Relaxed crystal structures

Cu2ZnGeO4 (C222), relaxed in HSE06:
{"group": "C222", "cell": {"a": 11.277, "b": 4.432, "c": 4.499}, "sites": [["Cu", "4k", 0.25, 0.25, 0.2156], ["Zn", "2c", 0.5, 0, 0.5], ["Ge", "2a", 0, 0, 0], ["O", "8l", 0.0874, 0.2296, 0.23]]}

Cu2ZnSiO4 (C222), relaxed in HSE06:
{"group": "C222", "cell": {"a": 11.056, "b": 4.351, "c": 4.37}, "sites": [["Cu", "4k", 0.25, 0.25, 0.2105], ["Zn", "2c", 0.5, 0, 0.5], ["Si", "2a", 0, 0, 0], ["O", "8l", 0.0843, 0.2168, 0.2181]]}

Cu2CdSiO4 (C222), relaxed in HSE06:
{"group": "C222", "cell": {"a": 11.03, "b": 4.605, "c": 4.748}, "sites": [["Cu", "4k", 0.25, 0.25, 0.1857], ["Cd", "2c", 0.5, 0, 0.5], ["Si", "2a", 0, 0, 0], ["O", "8l", 0.0855, 0.2015, 0.201]]}

Cu2CdGeO4 (C222), relaxed in HSE06:
{"group": "C222", "cell": {"a": 11.285, "b": 4.622, "c": 4.935}, "sites": [["Cu", "4k", 0.25, 0.25, 0.1887], ["Cd", "2c", 0.5, 0, 0.5], ["Ge", "2a", 0, 0, 0], ["O", "8l", 0.0888, 0.2138, 0.2114]]}

Cu2HgSnTe4 (I-42m), relaxed in HSE06:
{"group": "I-42m", "cell": {"a": 6.278, "c": 12.347}, "sites": [["Cu", "4d", 0, 0.5, 0.25], ["Hg", "2a", 0, 0, 0], ["Sn", "2b", 0, 0, 0.5], ["Te", "8i", 0.246, 0.246, 0.3602]]}

PbCu2HgS4 (I-42m), relaxed in HSE06:
{"group": "I-42m", "cell": {"a": 5.663, "c": 11.1}, "sites": [["Cu", "4d", 0, 0.5, 0.25], ["Hg", "2a", 0, 0, 0], ["Pb", "2b", 0, 0, 0.5], ["S", "8i", 0.2476, 0.2476, 0.3583]]}
